Relaxed crystal structures

LaZr2N4 (Pnma), relaxed in r2SCAN:
{"group": "Pnma", "cell": {"a": 9.896, "b": 3.326, "c": 11.644}, "sites": [["La", "4c", 0.7524, 0.25, 0.6527], ["Zr", "4c", 0.4229, 0.25, 0.1101], ["Zr", "4c", 0.4209, 0.25, 0.6053], ["N", "4c", 0.2108, 0.25, 0.1657], ["N", "4c", 0.1218, 0.25, 0.479], ["N", "4c", 0.5167, 0.25, 0.7832], ["N", "4c", 0.4244, 0.25, 0.4225]]}

CeZr2N4 (Pnma), relaxed in r2SCAN:
{"group": "Pnma", "cell": {"a": 9.667, "b": 3.284, "c": 11.469}, "sites": [["Ce", "4c", 0.7547, 0.25, 0.6507], ["Zr", "4c", 0.4243, 0.25, 0.1129], ["Zr", "4c", 0.4194, 0.25, 0.6075], ["N", "4c", 0.2125, 0.25, 0.1818], ["N", "4c", 0.134, 0.25, 0.4705], ["N", "4c", 0.5161, 0.25, 0.7857], ["N", "4c", 0.4238, 0.25, 0.4194]]}

CeZr2N4 (Cmcm), relaxed in r2SCAN:
{"group": "Cmcm", "cell": {"a": 3.244, "b": 10.689, "c": 10.649}, "sites": [["Ce", "4c", 0, 0.1085, 0.25], ["Zr", "8f", 0, 0.3661, 0.0672], ["N", "4a", 0, 0, 0], ["N", "4c", 0, 0.4615, 0.25], ["N", "8f", 0, 0.2668, 0.6142]]}

CeMgZr3N6 (Cmc21), relaxed in r2SCAN:
{"group": "Cmc2_1", "cell": {"a": 3.232, "b": 10.66, "c": 16.11}, "sites": [["Ce", "4a", 0, 0.8382, 0.25], ["Mg", "4a", 0, 0.3623, 0.0522], ["Zr", "4a", 0, 0.6358, 0.9628], ["Zr", "4a", 0, 0.0952, 0.1367], ["Zr", "4a", 0, 0.9049, 0.8745], ["N", "4a", 0, 0.0085, 0.0029], ["N", "4a", 0, 0.7167, 0.0915], ["N", "4a", 0, 0.2742, 0.9231], ["N", "4a", 0, 0.4551, 0.168], ["N", "4a", 0, 0.5363, 0.847], ["N", "4a", 0, 0.187, 0.2559]]}

Ce2MgZr5N10 (Cm), relaxed in r2SCAN:
{"group": "Cm", "cell": {"a": 10.669, "b": 3.236, "c": 14.592, "beta": 113.43}, "sites": [["Ce", "2a", 0.0009, 0, 0.301], ["Ce", "2a", 0.9995, 0, 0.702], ["Mg", "2a", 0.3948, 0, 0.0625], ["Zr", "2a", 0.6098, 0, 0.9554], ["Zr", "2a", 0.1839, 0, 0.1648], ["Zr", "2a", 0.8208, 0, 0.8483], ["Zr", "2a", 0.3377, 0, 0.4514], ["Zr", "2a", 0.6633, 0, 0.5579], ["N", "2a", 0.0081, 0, 0.0016], ["N", "2a", 0.7746, 0, 0.108], ["N", "2a", 0.2216, 0, 0.9053], ["N", "2a", 0.5644, 0, 0.2007], ["N", "2a", 0.4349, 0, 0.814], ["N", "2a", 0.3537, 0, 0.3063], ["N", "2a", 0.6505, 0, 0.7063], ["N", "2a", 0.0041, 0, 0.5093], ["N", "2a", 0.3207, 0, 0.5983], ["N", "2a", 0.6885, 0, 0.4166]]}

CeThZr4N8 (Amm2), relaxed in r2SCAN:
{"group": "Amm2", "cell": {"a": 10.71, "b": 3.268, "c": 10.715}, "sites": [["Ce", "2a", 0, 0, 0.1085], ["Th", "2b", 0.5, 0, 0.8912], ["Zr", "4c", 0.1812, 0, 0.3654], ["Zr", "4c", 0.3154, 0, 0.6334], ["N", "4c", 0.2505, 0, 0.0005], ["N", "2a", 0, 0, 0.4636], ["N", "2b", 0.5, 0, 0.5475], ["N", "4c", 0.3616, 0, 0.2685], ["N", "4c", 0.1348, 0, 0.7348]]}

ThZr2N4 (Cmcm), relaxed in r2SCAN:
{"group": "Cmcm", "cell": {"a": 3.289, "b": 10.743, "c": 10.77}, "sites": [["Th", "4c", 0, 0.1088, 0.25], ["Zr", "8f", 0, 0.3659, 0.067], ["N", "4a", 0, 0, 0], ["N", "4c", 0, 0.4546, 0.25], ["N", "8f", 0, 0.2671, 0.6127]]}

CeZnZr3N6 (Cmc21), relaxed in r2SCAN:
{"group": "Cmc2_1", "cell": {"a": 3.278, "b": 10.952, "c": 15.636}, "sites": [["Ce", "4a", 0, 0.8132, 0.25], ["Zn", "4a", 0, 0.3357, 0.0656], ["Zr", "4a", 0, 0.6588, 0.965], ["Zr", "4a", 0, 0.0772, 0.1371], ["Zr", "4a", 0, 0.9323, 0.8825], ["N", "4a", 0, 0.0439, -0.0005], ["N", "4a", 0, 0.7092, 0.1044], ["N", "4a", 0, 0.3044, 0.9343], ["N", "4a", 0, 0.4437, 0.1646], ["N", "4a", 0, 0.5588, 0.8472], ["N", "4a", 0, 0.1707, 0.2615]]}

CeCdZr3N6 (Cmc21), relaxed in r2SCAN:
{"group": "Cmc2_1", "cell": {"a": 3.279, "b": 10.897, "c": 16.144}, "sites": [["Ce", "4a", 0, 0.8312, 0.25], ["Cd", "4a", 0, 0.3571, 0.0511], ["Zr", "4a", 0, 0.6364, 0.9589], ["Zr", "4a", 0, 0.0898, 0.1362], ["Zr", "4a", 0, 0.9086, 0.8714], ["N", "4a", 0, 0.0195, -0.0037], ["N", "4a", 0, 0.7003, 0.0931], ["N", "4a", 0, 0.275, 0.9145], ["N", "4a", 0, 0.4516, 0.1725], ["N", "4a", 0, 0.5372, 0.845], ["N", "4a", 0, 0.184, 0.2539]]}

Ce2ZnZr5N10 (Cm), relaxed in r2SCAN:
{"group": "Cm", "cell": {"a": 10.81, "b": 3.262, "c": 14.607, "beta": 115.58}, "sites": [["Ce", "2a", 0.9889, 0, 0.2975], ["Ce", "2a", 0.0085, 0, 0.6992], ["Zn", "2a", 0.3794, 0, 0.0737], ["Zr", "2a", 0.6298, 0, 0.9538], ["Zr", "2a", 0.1699, 0, 0.1581], ["Zr", "2a", 0.8436, 0, 0.853], ["Zr", "2a", 0.3336, 0, 0.449], ["Zr", "2a", 0.6651, 0, 0.5568], ["N", "2a", 0.0362, 0, 0.9939], ["N", "2a", 0.7787, 0, 0.1169], ["N", "2a", 0.2519, 0, 0.9136], ["N", "2a", 0.557, 0, 0.193], ["N", "2a", 0.4493, 0, 0.8116], ["N", "2a", 0.349, 0, 0.3047], ["N", "2a", 0.6589, 0, 0.7071], ["N", "2a", 0.003, 0, 0.5087], ["N", "2a", 0.3217, 0, 0.5956], ["N", "2a", 0.6829, 0, 0.4124]]}

CeZr2N4 (Pnma), relaxed in r2SCAN:
{"group": "Pnma", "cell": {"a": 10.589, "b": 3.259, "c": 10.765}, "sites": [["Ce", "4c", 0.1401, 0.75, 0.9234], ["Zr", "4c", 0.096, 0.25, 0.5973], ["Zr", "4c", 0.146, 0.25, 0.2089], ["N", "4c", 0.9684, 0.25, 0.8811], ["N", "4c", 0.2239, 0.25, 0.763], ["N", "4c", 0.2548, 0.25, 0.0363], ["N", "4c", 0.0301, 0.25, 0.3856]]}

CeZr2N4 (C2/m), relaxed in r2SCAN:
{"group": "C2/m", "cell": {"a": 10.729, "b": 3.253, "c": 11.991, "beta": 117.66}, "sites": [["Ce", "4i", 0.6501, 0, 0.3344], ["Zr", "2a", 0, 0, 0], ["Zr", "2c", 0, 0, 0.5], ["Zr", "4i", 0.8063, 0, 0.1427], ["N", "4i", 0.3964, 0, 0.0596], ["N", "4i", 0.1965, 0, 0.1784], ["N", "4i", 0.9918, 0, 0.3139], ["N", "4i", 0.3424, 0, 0.4596]]}

CeMgZr3N6 (R3m), relaxed in r2SCAN:
{"group": "R3m", "cell": {"a": 3.682, "c": 40.203}, "sites": [["Ce", "3a", 0, 0, 0], ["Mg", "3a", 0, 0, 0.1331], ["Zr", "3a", 0, 0, 0.7418], ["Zr", "3a", 0, 0, 0.8546], ["Zr", "3a", 0, 0, 0.2563], ["N", "3a", 0, 0, 0.691], ["N", "3a", 0, 0, 0.08], ["N", "3a", 0, 0, 0.8035], ["N", "3a", 0, 0, 0.1933], ["N", "3a", 0, 0, 0.914], ["N", "3a", 0, 0, 0.306]]}

CeMgZr3N6 (P21/m), relaxed in r2SCAN:
{"group": "P2_1/m", "cell": {"a": 6.421, "b": 16.193, "c": 5.547, "beta": 106.67}, "sites": [["Ce", "2e", 0.4173, 0.25, 0.6855], ["Ce", "2e", 0.9223, 0.25, 0.6854], ["Mg", "4f", 0.1824, 0.0453, 0.7312], ["Zr", "4f", 0.69, 0.0447, 0.7337], ["Zr", "4f", 0.0519, 0.1311, 0.2024], ["Zr", "4f", 0.5468, 0.1311, 0.1937], ["N", "2a", 0, 0, 0], ["N", "2b", 0.5, 0, 0], ["N", "4f", 0.3654, 0.0825, 0.4471], ["N", "4f", 0.8554, 0.0862, 0.4538], ["N", "4f", 0.2294, 0.1621, 0.9269], ["N", "4f", 0.7318, 0.1594, 0.9247], ["N", "2e", 0.0957, 0.25, 0.3781], ["N", "2e", 0.5917, 0.25, 0.3826]]}
